Relaxed structures: amorphous Ga29Sb18Se29S24

A learned potential made each cell by melting and quenching, and DFT then relaxed it at 0 K.

A cell of the glass, with its volume free (Ga28S23Sb18Se28), relaxed in r2SCAN+rVV10:
97
Lattice="13.6317 0 0 0 13.6317 0 0 0 13.6317" pbc="T T T"
Sb 7.812 3.364 0.049
Se 10.563 0.024 0.086
Sb 5.648 5.363 0.513
Ga 4.215 11.804 1.01
Sb 3.724 3.319 1.227
S 13.196 8.242 1.165
Sb 1.358 5.02 1.251
Sb 11.6 2.084 1.35
S 9.616 6.435 1.379
S 10.312 10.132 1.373
Sb 6.848 11.583 1.427
S 0.415 1.832 1.538
Se 3.089 9.674 1.578
Se 13.409 11.961 1.641
Ga 11.029 8.103 2.026
Se 6.593 9.09 2.054
S 3.414 0.002 2.336
Ga 0.792 9.953 2.318
Ga 1.097 13.597 2.67
Se 8.339 3.078 2.943
Ga 9.579 5.128 3.316
Ga 4.672 9.298 3.445
S 6.668 0.49 3.62
S 4.491 3.824 3.609
Se 1.561 6.333 3.627
S 11.707 4.564 3.96
Se 10.585 0.225 4.213
Ga 4.674 13.297 4.246
S 11.19 8.002 4.313
Sb 11.463 10.587 4.354
Se 8.582 10.734 4.396
Se 7.946 6.242 4.633
S 0.558 9.612 4.579
Ga 8.333 13.161 4.745
Ga 12.981 6.362 4.792
Se 4.619 7.407 4.817
Sb 6.816 3.939 4.913
Ga 2.728 4.539 4.926
S 0.848 13.331 5.003
S 1.067 2.995 5.069
Se 4.212 11.131 5.193
Ga 1.741 11.282 5.516
Sb 11.469 2.238 5.642
S 4.333 1.136 6.036
Ga 2.019 1.338 6.182
Se 9.31 3.264 6.757
Ga 8.596 10.505 6.772
Ga 5.519 7.9 6.999
Se 13.314 6.812 7.072
Se 11.01 10.264 7.097
Se 3.503 4.787 7.152
Se 7.824 13.123 7.206
Ga 2.009 6.519 7.667
Se 3.175 8.71 7.673
Ga 5.425 0.143 7.843
S 11.681 0.636 7.836
Se 0.795 11.101 7.814
Sb 9.376 6.865 7.981
Se 6.776 9.796 7.972
Ga 12.209 12.067 8.237
Ga 8.487 1.62 8.289
Sb 6.666 5.937 8.347
S 1.855 1.222 8.477
S 4.192 12.042 8.733
Ga 13.299 1.763 8.999
Se 6.161 1.986 9.216
Se 13.362 4.118 9.188
Ga 1.988 12.671 9.243
Sb 10.491 4.82 9.687
S 1.832 6.553 10.046
Ga 2.668 8.689 10.043
Sb 9.855 8.815 10.041
S 11.857 11.811 10.468
Se 9.392 1.545 10.55
Ga 6.283 7.298 10.613
S 7.143 12.112 10.694
Ga 4.971 11.411 10.851
Ga 7.175 0.754 11.18
S 13.204 1.196 11.222
Sb 11.901 7.183 11.194
Ga 11.18 0.114 11.439
Se 4.626 9.097 11.403
Ga 13.551 3.477 11.532
Se 8.388 5.01 11.502
Se 1.014 9.658 11.483
S 5.182 5.383 11.683
Sb 1.1 12.199 11.715
Ga 2.897 5.554 11.812
Se 2.247 3.282 12.091
Sb 8.161 8.215 12.222
Se 3.695 12.743 12.425
Sb 8.404 11.056 12.684
Ga 10.223 5.991 12.779
S 6.337 1.439 13.123
Sb 12.039 9.784 13.085
Se 11.943 4.074 13.241
S 2.402 6.836 13.593

A cell of the glass, with its volume free (Ga30S25Sb18Se30), relaxed in r2SCAN+rVV10:
103
Lattice="13.9821 0 0 0 13.9821 0 0 0 13.9821" pbc="T T T"
Se 13.463 2.58 0.196
Sb 2.249 10.591 0.157
S 7.221 3.156 0.405
Ga 3.575 0.273 0.634
S 6.315 9.461 0.724
S 1.578 13.172 0.819
Ga 8.535 8.95 1.213
Se 3.473 2.535 1.318
S 8.633 6.603 1.541
S 5.451 13.05 1.451
S 5.074 6.006 1.655
Ga 2.969 6.981 2.019
Se 11.513 13.541 2.03
Ga 9.416 12.421 2.137
Se 1.283 5.353 2.453
Ga 1.028 1.815 2.756
Sb 9.431 3.228 2.856
S 13.978 10.826 2.945
Ga 6.924 6.261 3.103
Se 9.163 10.229 3.096
Ga 1.349 12.674 3.065
Sb 5.024 11.261 3.152
Sb 11.335 5.349 3.331
Se 8.089 0.023 3.387
S 2.945 8.529 3.784
Ga 12.427 12.482 3.914
Sb 12.945 3.179 4.194
Se 7.507 4.296 4.305
S 6.637 8.144 4.326
S 3.197 12.419 4.347
Ga 0.8 9.366 4.548
Se 13.082 7.766 4.593
S 2.828 2.464 4.714
Se 0.186 13.959 4.713
Sb 10.641 1.605 4.931
Sb 6.95 12.476 5.068
Ga 4.632 7.803 5.342
S 5.576 0.616 5.468
Se 11.089 11.677 5.645
Ga 3.246 0.449 5.68
Sb 1.368 4.26 5.656
Sb 10.029 5.487 5.922
Se 4.537 5.57 6.158
Sb 9.772 8.502 6.252
S 0.951 10.703 6.449
Ga 13.253 7.481 6.943
S 12.356 5.344 7.04
Se 4.513 9.653 6.975
Ga 9.529 2.424 7.309
Ga 12.69 11.038 7.251
S 7.265 2.931 7.437
Ga 6.091 0.976 7.696
Se 12.923 1.645 7.706
S 2.546 13.831 7.705
Se 1.361 7.154 7.947
S 11.708 8.944 7.875
Ga 2.187 9.376 7.88
S 1.622 3.792 8.036
Se 9.799 13.973 8.044
Se 8.111 7.664 8.24
Ga 1.288 1.585 8.317
S 6.517 12.906 8.401
Ga 5.713 8.222 8.609
Ga 12.364 3.795 8.719
Sb 4.352 5.933 8.716
S 4.587 2.239 8.984
S 10.108 3.748 9.214
S 13.13 12.104 9.188
Ga 11.906 13.963 9.158
Sb 6.288 3.959 9.702
Ga 8.24 13.407 9.775
Se 2.221 9.476 10.276
Se 9.412 11.265 10.386
Se 11.409 7.331 10.594
Se 1.344 1.028 10.746
Se 13.507 4.37 10.742
Sb 8.501 8.706 10.875
Se 5.793 9.267 10.874
Ga 3.518 2.025 11.035
Ga 9.856 2.428 11.099
S 11.631 0.919 11.329
Se 7.882 1.183 11.335
Sb 5.469 11.891 11.296
Sb 2.559 11.712 11.494
Sb 13.818 7.886 11.675
Ga 13.492 2.209 11.836
Se 4.126 4.222 11.784
Ga 11.696 5.465 12.025
Se 6.844 6.456 12.203
Se 4.772 0.588 12.512
Ga 10.203 11.338 12.722
S 10.088 4.068 12.828
Se 12.505 11.993 12.759
Se 10.054 9.003 13.368
Ga 5.134 3.019 13.647
Se 2.96 7.75 13.644
Ga 8.087 5.101 13.714
Ga 6.392 11.64 13.745
Se 13.071 6.362 13.832
Ga 5.379 7.499 13.848
Sb 13.333 9.824 13.842
S 8.596 12.521 13.914
Sb 1.146 4.557 13.968

A cell of the glass, with its volume free (Ga28S23Sb18Se28), relaxed in r2SCAN+rVV10:
97
Lattice="13.634 0 0 0 13.634 0 0 0 13.634" pbc="T T T"
Se 1.331 8.981 0.067
Sb 0.342 11.715 0.298
Se 2.448 13.461 0.328
Se 8.299 6.093 0.45
Se 12.257 0.234 0.487
Se 11.462 10.081 0.496
Ga 9.209 10.967 0.782
Sb 13.41 2.549 1.114
Se 1.973 5.326 1.117
Ga 4.367 6.084 1.144
S 7.735 9.364 1.297
Ga 4.086 12.242 1.746
S 5.312 4.186 1.782
Sb 2.567 1.858 1.914
Se 11.378 5.108 1.89
Ga 1.797 7.694 1.943
Ga 7.349 4.978 2.303
Se 5.637 0.228 2.529
S 9.331 12.521 2.606
Se 4.113 7.967 2.676
Ga 11.503 13.395 2.722
Ga 12.084 9.702 2.778
S 8.279 3.004 3.126
Ga 10.419 3.673 3.516
Se 3.042 10.966 3.494
Se 0.038 7.97 3.625
Ga 12.536 5.767 3.83
S 10.223 8.957 3.937
Se 7.403 6.68 4.017
Se 12.659 11.778 4.084
S 1.614 1.008 4.169
S 11.43 1.638 4.157
Ga 9.108 10.978 4.284
Ga 1.414 12.33 4.49
S 0.618 4.383 4.718
Sb 4.694 6.058 4.707
Se 6.754 10.628 4.676
Ga 6.122 13.072 4.693
Ga 13.461 2.227 5.095
Ga 7.308 2.667 5.254
S 10.926 4.955 5.376
S 8.003 0.521 5.496
Se 4.983 3.24 5.617
Ga 8.835 5.918 5.801
Se 2.412 7.233 6.092
Ga 10.742 9.178 6.279
S 9.845 11.318 6.429
S 12.992 9.657 6.484
Se 4.824 13.084 6.738
S 1.607 12.139 6.846
Ga 1.079 5.401 6.882
S 8.112 4.025 6.97
Ga 4.725 7.416 6.997
S 13.414 1.777 7.329
Sb 7.397 10.361 7.253
Se 9.388 7.569 7.392
Sb 11.538 0.086 7.537
Sb 2.427 0.869 7.516
S 4.845 9.641 7.554
Ga 5.838 3.994 7.743
Ga 13.159 11.593 7.87
Se 12.841 6.386 7.992
Sb 7.112 13.217 8.059
Se 2.222 3.817 8.237
Sb 0.676 8.497 8.358
S 5.28 6.029 8.809
Sb 10.934 4.042 9.29
Se 6.121 2.413 9.465
Ga 3.362 5.179 9.789
Sb 10.73 9.443 9.751
Ga 5.133 10.062 9.838
S 5.56 12.359 10
Se 2.341 0.457 10.069
Sb 8.784 5.725 10.14
Sb 9.4 11.882 10.277
Sb 13.325 10.409 10.353
Sb 11.741 13.6 10.44
Sb 9.572 1.831 10.533
Se 2.906 10.006 10.587
Ga 4.265 1.719 10.836
S 1.764 6.496 10.863
Se 7.129 9.208 10.871
S 3.8 3.931 11.686
Ga 11.76 4.404 11.743
Sb 10.02 7.684 11.904
Ga 2.901 8.203 12.077
Ga 6.058 12.694 12.226
S 0.135 3.102 12.31
Sb 7.781 4.204 12.438
Ga 1.761 4.757 12.405
Se 12.269 6.585 12.526
S 5.448 1.144 12.695
Se 5.026 7.21 12.731
Se 8.549 12.615 12.714
Se 10.058 2.886 12.936
Ga 6.348 9.325 13.168
S 4.86 11.097 13.419

A cell of the glass, with its volume free (Ga30S25Sb18Se30), relaxed in r2SCAN+rVV10:
103
Lattice="13.9352 0 0 0 13.9352 0 0 0 13.9352" pbc="T T T"
S 8.323 3.346 0.057
Ga 0.114 8.813 0.392
Ga 10.547 9.598 0.411
Se 2.901 13.812 0.361
Ga 11.648 5.971 0.529
S 3.556 6.222 0.713
Ga 7.227 7.186 0.659
Ga 1.406 5.144 0.835
Ga 3.935 8.445 0.937
Sb 0.801 1.25 1.042
S 10.874 0.59 1.232
Sb 4.958 2.622 1.169
S 2.133 9.861 1.198
Se 5.939 11.807 1.389
Se 12.543 10.277 1.47
Se 13.695 6.734 1.637
Sb 8.365 13.274 1.601
Se 8.732 9.135 1.919
S 10.007 5.712 2.129
Ga 4.067 13.044 2.277
Sb 6.61 4.629 2.585
Sb 1.976 3.318 2.706
S 5.371 8.343 2.803
Se 0.306 13.481 2.896
Ga 11.902 13.731 3.173
Se 4.912 1.097 3.422
Ga 9.704 7.58 3.426
Ga 5.7 10.548 3.437
Ga 2.003 9.876 3.53
Sb 10.783 3.535 3.605
Se 10.446 11.932 3.788
Sb 7.334 0.295 4.134
Se 0.04 4.229 4.284
Se 1.953 7.644 4.26
Se 3.616 11.563 4.257
Sb 8.041 3.028 4.485
Se 4.647 4.867 4.487
Ga 4.243 7.281 4.487
S 11.683 8.14 4.553
S 0.274 10.868 4.731
Ga 11.93 10.424 4.779
S 7.387 10.556 4.892
S 11.548 1.248 5.007
S 8.307 6.7 5
Ga 13.387 2.415 5.719
Ga 7.462 8.565 5.982
S 1.417 1.276 6.236
Sb 10.178 4.591 6.382
Se 5.187 1.603 6.679
Se 5.152 7.93 6.657
Ga 5.206 5.439 6.857
Sb 0.488 6.378 6.892
Sb 11.602 7.084 6.986
Ga 0.369 10.473 7.023
S 12.031 11.09 7.067
Sb 8.17 12.256 7.348
Ga 3.071 2.494 7.429
S 12.21 3.268 7.587
S 8.827 1.271 7.746
Se 3.058 4.806 7.829
Se 8.556 9.515 7.939
S 2.023 11.769 7.866
S 5.686 12.149 7.865
Ga 6.951 2.576 8.066
Se 7.067 4.936 8.172
Ga 10.987 9.375 8.2
Ga 1.289 13.889 8.166
Se 0.658 8.519 8.444
Ga 4.959 0.24 8.837
Sb 13.689 4.629 9.124
S 2.887 1.163 9.349
Sb 3.448 9.386 9.489
Se 13.283 13.881 9.511
Se 11.68 6.091 9.89
S 6.025 9.417 9.879
S 8.517 12.367 9.884
Ga 8.611 0.9 10.029
S 6.361 1.536 10.108
Ga 6.351 11.632 10.123
S 11.202 9.787 10.373
Se 9.043 3.644 10.513
Se 3.95 6.899 10.492
Sb 0.147 11.509 10.594
Ga 12.318 8.041 11.267
Se 4.702 12.826 11.334
Se 10.489 0.803 11.65
Ga 5.835 7.9 11.612
Se 7.914 6.82 11.826
Sb 2.853 11.01 11.86
Ga 7.346 4.508 12.014
Sb 0.092 1.09 12.081
Se 5.075 3.772 12.135
S 0.451 8.642 12.082
Se 1.292 4.554 12.443
Ga 3.441 5.493 12.432
Ga 10.171 3.022 12.554
Se 9.501 11.306 13.041
Se 13.464 12.577 12.994
S 10.894 7.642 13.084
Ga 11.078 13.027 13.353
Se 12.141 3.883 13.479
S 5.551 9.141 13.469
Sb 7.05 1.189 13.689

A cell of the glass, with its volume free (Ga28S23Sb18Se28), relaxed in r2SCAN+rVV10:
97
Lattice="13.5794 0 0 0 13.5794 0 0 0 13.5794" pbc="T T T"
Se 4.639 5.908 0.001
Se 10.289 11.021 0.108
Se 6.905 12.041 0.054
Ga 13.112 5.581 0.599
Ga 12.223 9.647 0.668
Se 9.557 0.977 1.098
S 11.702 7.321 1.156
Ga 7.243 1.673 1.345
Ga 1.328 2.624 1.328
Se 2.708 12.773 1.262
Ga 7.512 9.002 1.517
Ga 4.042 7.646 1.634
S 1.92 8.546 1.597
S 5.238 9.589 1.634
S 3.598 2.446 1.692
Ga 11.214 2.602 1.698
Ga 4.708 4.443 2.001
Se 13.16 1.149 2.182
S 0.888 4.725 2.237
Ga 1.76 10.871 2.394
Se 7.017 3.834 2.464
S 13.038 10.86 2.456
S 7.8 7.027 2.594
Ga 3.933 0.431 2.9
Se 10.639 4.439 3.049
Se 6.312 0.278 3.15
Se 8.65 10.615 3.189
Se 4.096 6.181 3.574
Ga 12.792 4.587 3.996
Sb 10.261 8.723 4.217
Ga 6.39 6.941 4.308
S 2.804 10.621 4.341
Sb 9.928 0.02 4.352
Ga 12.468 0.731 4.586
S 2.731 0.841 4.863
Sb 6.423 2.662 4.859
Se 13.475 6.644 4.953
Sb 12.996 9.721 5.005
Se 5.446 8.968 5.106
Ga 7.424 10.212 5.295
Sb 9.298 2.59 5.523
S 12.87 2.887 5.605
Ga 2.278 12.306 5.692
Se 7.3 5.421 5.931
Se 13.377 12.432 5.889
Se 2.815 4.241 6.171
Se 6.976 12.398 6.309
Se 9.194 9.16 6.515
Ga 3.39 1.991 6.822
Ga 12.506 6.441 7.138
Sb 9.562 12.574 7.127
Ga 0.756 3.53 7.266
Sb 2.782 8.317 7.332
S 10.54 5.383 7.417
Se 12.34 8.794 7.64
S 3.329 11.948 7.701
Se 9.193 1.425 7.848
Se 5.49 1.807 7.827
Sb 5.782 6.032 8.025
Ga 5.322 12.99 8.078
Ga 2.753 5.82 8.187
Sb 5.474 8.944 8.197
Se 1.453 1.432 8.315
S 0.354 5.321 8.596
Sb 0.452 11.622 9.08
Sb 0.827 8.764 9.369
Ga 10.756 4.524 9.502
Sb 9.079 7.588 9.465
Se 8.39 3.763 9.735
Se 11.524 11.231 9.658
S 11.934 2.605 9.797
S 3.509 4.719 10.081
S 5.34 12.727 10.393
Sb 2.964 1.287 10.616
Sb 7.08 5.859 10.695
S 9.153 0.04 10.828
Se 11.179 6.606 10.808
S 8.294 9.634 10.836
Sb 5.889 8.737 11.201
S 3.078 8.324 11.414
Ga 10.868 12.314 11.639
Sb 1.501 12.513 11.62
Ga 7.099 13.413 11.714
Ga 12.896 2.435 11.778
Ga 2.944 6.028 11.78
Sb 9.094 2.814 12.173
Se 1.603 2.914 12.417
S 0.692 6.305 12.354
S 13.422 9.888 12.402
Se 12.828 0.061 12.494
S 6.673 2.03 12.654
Sb 4.811 10.774 12.898
Ga 10.022 6.957 12.99
Ga 1.405 8.446 12.958
Ga 8.856 9.084 13.06
S 11.83 3.796 13.339
Se 8.494 5.106 13.38

A cell of the glass, with its volume free (Ga30S25Sb18Se30), relaxed in r2SCAN+rVV10:
103
Lattice="13.9779 0 0 0 13.9779 0 0 0 13.9779" pbc="T T T"
Sb 10.352 1.39 0.225
S 2.418 11.368 0.343
S 9.901 10.146 0.492
S 12.993 12.428 0.614
S 13.441 9.015 0.822
Se 2.933 7.388 0.94
S 5.888 12.18 0.98
S 6.975 7.084 1.25
Se 13.116 5.786 1.7
S 4.385 0.99 1.927
Se 9.393 13.345 1.913
Ga 0.585 1.559 1.982
Se 9.399 4.362 2.036
Sb 5.594 8.95 2.031
Ga 3.804 3.123 2.173
Se 12.206 1.758 2.499
S 1.602 3.461 2.705
Ga 11.765 4.127 2.667
Ga 8.647 6.631 2.697
Sb 13.379 10.753 2.723
Sb 10.338 10.719 2.842
S 10.348 8.064 3.281
Se 1.242 13.6 3.316
Se 7.426 10.091 3.513
Se 5.298 4.402 3.6
Ga 12.315 6.933 3.571
Ga 3.534 0.236 3.863
Sb 7.157 0.927 4.014
Se 4.449 12.068 4.418
Se 4.58 8.157 4.485
S 7.807 6.291 4.819
Se 13.623 8.58 4.75
S 11.784 5.028 4.859
Se 12.113 12.817 4.948
Ga 1.604 3.321 5.08
Ga 6.909 8.438 5.183
Ga 4.048 5.819 5.264
Ga 0.087 0.085 5.425
Sb 9.674 1.632 5.353
Se 1.704 5.633 5.463
Sb 5.877 2.857 5.725
Se 3.422 1.734 5.799
Ga 9.752 5.468 5.809
Sb 6.908 12.644 5.829
Se 13.682 2.303 6.034
S 10.244 10.367 6.3
Ga 12.046 8.938 6.497
S 8.761 3.576 6.616
Sb 3.278 11.086 6.654
Ga 10.865 12.511 6.939
S 9.049 13.887 7.082
S 6.93 9.059 7.316
Se 1.452 13.003 7.281
Se 10.668 7.064 7.445
Sb 5.417 5.836 7.544
Ga 9.081 8.932 7.756
Se 13.495 9.485 8.442
Sb 5.438 12.047 8.388
S 3.19 8.899 8.755
Ga 3.349 6.602 8.947
S 12.009 13.095 8.861
Ga 0.002 11.905 8.978
Se 6.305 1.593 9.121
Se 0.997 5.864 9.106
Sb 3.903 0.289 9.598
Se 9.873 2.097 9.566
Se 13.58 2.247 9.729
Sb 6.002 4.147 9.852
Sb 8.767 5.003 10.031
Se 9.477 9.577 9.962
Ga 11.759 9.085 10.106
Se 8.41 12.539 10.397
Ga 1.033 3.858 10.603
Ga 8.17 0.913 10.703
S 3.137 3.067 10.751
Se 1.49 12.424 10.81
Ga 10.735 12.556 10.784
S 12.039 6.942 10.897
Ga 3.518 8.91 10.967
Ga 11.663 2.215 11.072
Ga 0.368 6.893 11.21
S 4.162 6.668 11.287
S 12.248 10.875 11.521
Sb 7.852 7.258 11.597
S 1.257 8.976 11.697
Se 5.27 10.25 11.794
S 4.466 0.096 12.114
S 11.574 0.169 12.293
Sb 7.512 4.512 12.589
Ga 3.195 2.001 12.746
Se 0.761 5.085 12.759
Sb 10.467 7.436 12.903
Se 7.709 1.267 13.082
Se 11.804 3.564 13.064
Ga 3.063 5.77 13.118
Ga 4.431 11.894 13.225
Ga 0.849 12.706 13.169
Se 1.015 1.194 13.559
Ga 9.867 4.936 13.557
Ga 11.995 10.529 13.751
Sb 8.001 12.574 13.782
S 4.131 3.796 13.945
Ga 1.645 9.139 13.949
